Relaxed structures: Sc6N5

Films of Sc6N5 with (110) faces were cut to different thicknesses. Each has the bulk's composition, and bare surfaces. The in-plane lattice was held at the bulk's, and all atoms relaxed.

The (110) surface of Sc6N5 (C2/m), 4.5 Å film, relaxed in r2SCAN:
11
Lattice="5.5333 -0.0002 0 -0.9291 5.4496 0 0 0 16.7736" pbc="T T F"
Sc 1.976 1.876 6.549
N 1.046 0.164 6.976
Sc 4.733 3.672 7.271
N 3.589 1.59 7.767
Sc 1.855 4.982 8.143
N 0.929 2.955 8.387
Sc 0.002 0.927 8.63
N 3.802 4.319 9.007
Sc 2.658 2.237 9.503
N 1.74 0.295 9.798
Sc -0.118 4.033 10.225

The (110) surface of Sc6N5 (C2/m), 4.5 Å film, relaxed in PBEsol:
11
Lattice="5.4942 -0.0001 0 -0.9224 5.41 0 0 0 16.7736" pbc="T T F"
Sc 1.921 1.876 6.568
N 1.047 0.14 6.971
Sc 4.701 3.614 7.292
N 3.562 1.59 7.747
Sc 1.844 4.964 8.158
N 0.922 2.933 8.387
Sc 0.001 0.902 8.616
N 3.776 4.276 9.026
Sc 2.638 2.252 9.482
N 1.72 0.316 9.803
Sc -0.076 3.99 10.206

The (110) surface of Sc6N5 (C2/m), 9.1 Å film, relaxed in r2SCAN:
22
Lattice="5.5333 -0.0002 0 -0.9291 5.4496 0 0 0 21.3195" pbc="T T F"
Sc 1.934 1.926 6.573
N 1.051 0.142 6.999
Sc 4.672 3.646 7.33
N 3.625 1.598 7.646
Sc 1.836 5.017 8.058
N 0.907 2.918 8.269
Sc -0.017 0.918 8.619
N 3.724 4.358 9.108
Sc 2.688 2.354 9.488
N 1.882 0.297 9.935
Sc 0.021 3.824 10.288
Sc 2.766 5.039 11.032
N 1.833 3.117 11.385
Sc 1.028 1.06 11.831
N 4.596 4.505 12.211
Sc 3.733 2.496 12.7
N 2.808 0.496 13.051
Sc 0.95 3.847 13.261
N 0.091 1.816 13.673
Sc 3.648 5.218 13.989
N 2.664 3.272 14.321
Sc 1.781 1.488 14.747

The (110) surface of Sc6N5 (C2/m), 9.1 Å film, relaxed in PBEsol:
22
Lattice="5.4942 -0.0001 0 -0.9224 5.41 0 0 0 21.3195" pbc="T T F"
Sc 1.894 1.905 6.605
N 1.043 0.131 7.004
Sc 4.649 3.598 7.372
N 3.601 1.594 7.643
Sc 1.822 4.988 8.106
N 0.912 2.898 8.278
Sc -0.011 0.901 8.644
N 3.697 4.324 9.114
Sc 2.671 2.339 9.5
N 1.861 0.298 9.93
Sc 0.021 3.795 10.291
Sc 2.746 5.005 11.028
N 1.829 3.091 11.389
Sc 1.019 1.05 11.82
N 4.564 4.476 12.206
Sc 3.7 2.488 12.675
N 2.777 0.491 13.041
Sc 0.945 3.811 13.214
N 0.088 1.795 13.677
Sc 3.612 5.201 13.947
N 2.646 3.258 14.316
Sc 1.795 1.484 14.714

The (110) surface of Sc6N5 (C2/m), 13.6 Å film, relaxed in r2SCAN:
33
Lattice="5.5333 -0.0002 0 -0.9291 5.4496 0 0 0 25.8654" pbc="T T F"
Sc 1.934 1.916 6.552
N 1.051 0.139 6.98
Sc 4.678 3.642 7.315
N 3.624 1.6 7.635
Sc 1.837 5.017 8.054
N 0.914 2.914 8.245
Sc -0.013 0.914 8.605
N 3.725 4.354 9.077
Sc 2.685 2.347 9.472
N 1.872 0.295 9.906
Sc 0.017 3.827 10.277
Sc 2.767 5.052 11.039
N 1.851 3.108 11.394
Sc 1.021 1.053 11.839
N 4.625 4.503 12.159
Sc 3.701 2.522 12.619
N 2.787 0.459 12.933
Sc 0.943 3.846 13.246
N 0.019 1.865 13.706
Sc 3.624 5.315 14.027
N 2.793 3.261 14.471
Sc 1.877 1.316 14.826
Sc 4.628 2.542 15.589
N 3.701 0.624 15.96
Sc 1.959 4.021 16.394
N 0.919 2.014 16.788
Sc 0.053 0.005 17.261
N 3.73 3.454 17.62
Sc 2.808 1.352 17.811
N 1.02 4.768 18.231
Sc -0.033 2.726 18.55
N 4.523 0.779 18.886
Sc 2.71 4.453 19.313

The (110) surface of Sc6N5 (C2/m), 13.6 Å film, relaxed in PBEsol:
33
Lattice="5.4942 -0.0001 0 -0.9224 5.41 0 0 0 25.8654" pbc="T T F"
Sc 1.898 1.897 6.602
N 1.044 0.127 7.006
Sc 4.655 3.595 7.373
N 3.601 1.595 7.648
Sc 1.824 4.987 8.114
N 0.919 2.894 8.272
Sc -0.008 0.898 8.648
N 3.699 4.32 9.102
Sc 2.67 2.333 9.502
N 1.855 0.295 9.922
Sc 0.02 3.796 10.303
Sc 2.749 5.016 11.058
N 1.838 3.087 11.406
Sc 1.013 1.046 11.848
N 4.593 4.472 12.166
Sc 3.673 2.504 12.623
N 2.767 0.456 12.933
Sc 0.938 3.818 13.242
N 0.019 1.85 13.7
Sc 3.599 5.276 14.018
N 2.773 3.236 14.459
Sc 1.863 1.306 14.807
Sc 4.592 2.526 15.563
N 3.679 0.617 15.944
Sc 1.941 3.989 16.363
N 0.912 2.003 16.763
Sc 0.048 0.014 17.218
N 3.693 3.428 17.593
Sc 2.787 1.335 17.751
N 1.011 4.727 18.217
Sc -0.043 2.727 18.492
N 4.49 0.785 18.859
Sc 2.714 4.425 19.264
